Relaxed surfaces of As9FeCo5W3Ti3CaNa2 (P31m)

Miller indices refer to the conventional cell with roughly a = 6.8 Å, c = 10.4 Å. A slab's termination, or an adsorbate's site, needn't be the most stable one. Unless it was free, the lattice is the bulk crystal's, which may come from another functional.

A (0001) slab (9 As, 1 Ca, 5 Co, 1 Fe, 2 Na, 3 Ti and 3 W atoms), relaxed in r2SCAN with the first 9 atoms held:
24
Lattice="6.7736 0 0 -3.3868 5.8661 0 0 0 23.3618" pbc="T T F"
As 0 0 10.916
As 3.387 1.955 10.904
As 0 3.911 10.904
Co 4.519 0 11.566
Co 1.127 1.953 11.566
Co -2.259 3.914 11.566
Ti 2.26 0 12.689
Ti -1.13 1.957 12.689
Ti 2.257 3.909 12.689
As 2.26 0 7.578
As -1.13 1.957 7.578
As 2.257 3.909 7.578
Fe 0 0 8.549
Co 3.387 1.955 8.547
Co 0 3.911 8.547
W 4.526 0 9.211
W 1.124 1.946 9.211
W -2.263 3.92 9.211
As 4.501 0 13.986
As 1.136 1.968 13.986
As -2.251 3.898 13.986
Ca 0 0 15.664
Na 3.387 1.955 15.818
Na 0 3.911 15.818

A (10-10) slab (18 As, 2 Ca, 10 Co, 2 Fe, 4 Na, 6 Ti and 6 W atoms), relaxed in r2SCAN:
48
Lattice="6.7736 0 0 0 10.417 0 0 0 24.8029" pbc="T T F"
As 4.312 6.311 7.251
Na 6.607 8.28 7.293
As 2.358 0.374 7.379
As 0.035 3.377 7.401
Co 0.045 1.015 7.641
W 4.513 1.714 7.648
Co 4.484 4.022 7.644
Ti 2.239 4.929 7.581
Ca 3.385 8.33 9.241
As 1.106 6.459 9.343
Ti 5.662 5.141 9.372
As 5.69 10.392 9.447
Fe 3.46 1.05 9.519
W 1.163 1.714 9.481
As 3.384 3.387 9.544
Co 1.151 4.073 9.513
As 4.519 6.465 11.335
Co 0.012 1.007 11.418
As 6.764 3.405 11.428
Co 4.514 4.079 11.44
Ti 2.247 5.224 11.429
Na 0.04 8.308 11.433
As 2.285 10.415 11.414
W 4.539 1.701 11.452
Co 3.399 1.007 13.384
W 1.153 1.701 13.351
As 3.377 3.405 13.375
Co 1.127 4.079 13.362
Ti 5.633 5.224 13.374
Na 3.427 8.308 13.37
As 5.672 10.415 13.389
As 1.132 6.465 13.468
Fe 0.073 1.05 15.284
W 4.55 1.714 15.322
As 6.771 3.387 15.259
Co 4.538 4.073 15.29
Ti 2.275 5.141 15.431
As 2.304 10.392 15.356
As 4.492 6.459 15.46
Ca 6.772 8.33 15.562
Co 3.432 1.015 17.162
W 1.126 1.714 17.155
Co 1.097 4.022 17.159
Ti 5.625 4.929 17.222
As 5.744 0.374 17.424
As 3.422 3.377 17.402
Na 3.22 8.28 17.51
As 0.925 6.311 17.552

A (0001) slab (18 As, 2 Ca, 10 Co, 2 Fe, 4 Na, 6 Ti and 6 W atoms), relaxed in r2SCAN with the first 30 atoms held:
48
Lattice="6.7736 0 0 0 11.7323 0 0 0 25.4471" pbc="T T F"
Co 3.387 1.955 10.626
Co 0 3.911 10.626
Co 0 7.822 10.626
Co 3.387 9.777 10.626
Fe 0 0 10.652
Fe 3.387 5.866 10.652
W 4.53 0 11.301
W 1.122 1.943 11.301
W 4.509 3.923 11.301
W 1.143 5.866 11.301
W 4.509 7.809 11.301
W 1.122 9.789 11.301
As 0 0 13.001
As 3.387 1.955 12.989
As 0 3.911 12.989
As 3.387 5.866 13.001
As 0 7.822 12.989
As 3.387 9.777 12.989
Co 4.519 0 13.651
Co 1.127 1.953 13.651
Co 4.514 3.914 13.651
Co 1.132 5.866 13.651
Co 4.514 7.819 13.651
Co 1.127 9.78 13.651
Ti 2.26 0 14.774
Ti 5.644 1.957 14.774
Ti 2.257 3.909 14.774
Ti 5.646 5.866 14.774
Ti 2.257 7.823 14.774
Ti 5.644 9.775 14.774
Na 0.008 3.968 7.753
Na 0.008 7.764 7.753
Ca 0.03 0 7.872
As 2.289 0 9.608
As 5.635 1.975 9.62
As 2.266 3.908 9.588
As 5.637 5.866 9.61
As 2.266 7.824 9.588
As 5.635 9.758 9.62
As 4.596 0 16.039
As 1.071 1.958 16.04
As 1.071 9.775 16.04
As 4.588 3.902 16.061
As 1.062 5.866 16.055
As 4.588 7.831 16.061
Ca 3.362 5.866 17.521
Na 3.36 1.911 17.571
Na 3.36 9.822 17.571

A (10-12) slab (27 As, 3 Ca, 15 Co, 3 Fe, 6 Na, 9 Ti and 9 W atoms), relaxed in r2SCAN with the first 41 atoms held:
72
Lattice="6.7736 0 0 0 15.6895 0 0 0 30.345" pbc="T T F"
Co 1.132 13.991 11.84
Co 3.387 9.058 12.175
As 4.517 1.355 12.33
Na 3.387 4.065 12.441
As 0 12.089 12.643
As 2.257 6.912 12.702
W 1.122 9.498 12.688
Ti 5.646 14.737 12.68
Co 4.514 12.531 13.137
Fe 0 7.614 13.493
As 1.125 15.58 13.63
Na 0 2.603 13.74
As 3.387 10.627 13.942
As 5.645 5.451 14
W 4.53 8.045 13.978
Ti 2.257 13.274 13.979
Co 1.127 11.065 14.439
Co 3.387 6.134 14.771
As 4.517 14.116 14.93
Ca 3.387 1.148 15.045
As 0 9.173 15.249
As 2.258 3.987 15.3
W 1.122 6.592 15.268
Ti 5.644 11.814 15.276
Co 4.519 9.605 15.735
Co 0 4.672 16.069
As 1.131 12.658 16.225
Na 0 15.368 16.336
As 3.387 7.703 16.538
As 5.643 2.525 16.597
W 4.509 5.111 16.583
Ti 2.26 10.35 16.575
Co 1.127 8.145 17.032
Fe 3.387 3.227 17.387
As 4.512 11.194 17.525
Na 3.387 13.906 17.634
As 0 6.241 17.837
As 2.258 1.064 17.895
W 1.143 3.658 17.873
Ti 5.644 8.887 17.874
Co 4.514 6.678 18.334
As 2.349 13.352 7.783
Co 0.063 13.45 8.346
As 5.702 11.421 8.839
W 4.513 13.879 8.922
Fe 3.462 12.007 9.615
As 0.046 15.15 10
W 1.164 12.472 10.079
As 2.271 9.929 10.17
Co 4.509 15.361 10.682
Co 0.011 10.528 10.861
Ti 2.324 0.299 11.349
As 5.655 8.409 11.438
W 4.536 10.95 11.378
As 3.388 13.506 11.39
Co 6.749 1.762 18.479
Ca 6.771 12.321 18.784
As 1.142 9.719 18.864
W 4.434 2.102 19.014
As 3.382 4.753 19.097
Ti 2.246 7.348 19.187
Co 1.14 5.22 19.617
As 4.536 8.133 20.221
Na 3.449 10.77 20.217
As 0.005 3.085 20.423
Ti 5.646 5.683 20.521
Co 4.454 3.625 20.754
Ti 2.181 4.204 21.491
Na 0.078 9.251 21.456
As 1.049 6.564 21.582
Ca 3.467 7.308 22.724
As 4.314 4.713 22.777

A (11-24) slab (45 As, 5 Ca, 25 Co, 5 Fe, 10 Na, 15 Ti and 15 W atoms), relaxed in r2SCAN with the first 66 atoms held:
120
Lattice="11.7323 0 0 0 17.0893 0 0 0 27.1708" pbc="T T F"
As 0 2.072 11.423
As 3.911 2.065 11.433
As 7.822 2.065 11.433
Ti 0 4.944 11.395
Ti 3.909 4.942 11.393
Ti 7.823 4.942 11.393
As 0 13.504 11.369
As 3.912 13.506 11.371
As 7.82 13.506 11.371
W 0 16.346 11.403
W 3.923 16.33 11.39
W 7.809 16.33 11.39
Co 1.953 3.362 11.595
Co 5.866 3.366 11.598
Co 9.78 3.362 11.595
Na 3.911 10.444 11.647
Na 7.822 10.444 11.647
Ca 0 10.451 11.639
As 0 7.504 11.761
As 3.908 7.508 11.764
As 7.825 7.508 11.764
Fe 0 0.64 13.285
Co 3.911 0.624 13.306
Co 7.822 0.624 13.306
As 1.954 16.191 13.435
As 5.866 16.189 13.434
As 9.778 16.191 13.435
W 1.943 1.925 13.454
W 5.866 1.942 13.467
W 9.789 1.925 13.454
As 1.955 4.749 13.497
As 9.777 4.749 13.497
As 5.866 4.757 13.487
Ti 1.957 7.627 13.458
Ti 5.866 7.629 13.459
Ti 9.775 7.627 13.458
Co 3.914 6.047 13.659
Co 7.819 6.047 13.659
Co 0 6.05 13.662
Na 1.955 13.129 13.711
Ca 5.866 13.135 13.703
Na 9.777 13.129 13.711
As 1.958 10.193 13.829
As 5.866 10.189 13.825
As 9.774 10.193 13.829
Fe 5.866 3.325 15.35
Co 1.955 3.309 15.371
Co 9.777 3.309 15.371
As 0 1.785 15.498
As 3.912 1.786 15.5
As 7.82 1.786 15.5
W 0 4.627 15.532
W 3.923 4.61 15.519
W 7.809 4.61 15.519
Ti 0 10.314 15.524
Ti 3.909 10.312 15.522
Ti 7.823 10.312 15.522
As 0 7.442 15.552
As 3.911 7.434 15.562
As 7.822 7.434 15.562
Co 1.953 8.732 15.724
Co 5.866 8.735 15.727
Co 9.78 8.732 15.724
Ca 0 15.82 15.768
Na 3.911 15.814 15.776
Na 7.822 15.814 15.776
Na 3.944 4.742 7.542
Na 7.788 4.742 7.542
As 0 1.95 7.581
As 3.899 1.976 7.621
As 7.833 1.976 7.621
Ca 0 4.683 7.655
Ti 1.95 2.19 9.21
Ti 5.866 2.194 9.178
Ti 9.782 2.19 9.21
Co 0 0.637 9.539
Co 3.907 0.647 9.546
Co 7.825 0.647 9.546
As 1.955 16.457 9.535
As 5.866 16.478 9.527
As 9.777 16.457 9.535
Na 1.941 7.621 9.619
Na 9.791 7.621 9.619
As 1.971 4.795 9.664
As 5.866 4.78 9.66
As 9.761 4.795 9.664
Ca 5.866 7.556 9.732
Fe 5.866 14.997 11.333
Co 1.956 14.972 11.372
Co 9.776 14.972 11.372
As 0 13.013 16.143
As 3.922 12.987 16.107
As 7.81 12.987 16.107
Fe 0 5.986 17.43
Co 3.912 5.977 17.432
Co 7.82 5.977 17.432
As 1.956 4.475 17.525
As 5.866 4.477 17.521
As 9.777 4.475 17.525
W 1.948 7.246 17.581
W 9.784 7.246 17.581
W 5.866 7.25 17.587
As 1.962 10.031 17.642
As 5.866 10.018 17.635
As 9.77 10.031 17.642
Co 0 11.301 17.812
Co 3.925 11.298 17.816
Co 7.807 11.298 17.816
Ti 1.979 12.637 17.754
Ti 5.866 12.628 17.793
Ti 9.754 12.637 17.754
Fe 5.866 8.644 19.46
Co 1.949 8.667 19.463
Co 9.783 8.667 19.463
As 0 7.262 19.569
As 3.902 7.253 19.57
As 7.83 7.253 19.57
W 0 9.941 19.629
W 3.933 9.929 19.636
W 7.799 9.929 19.636
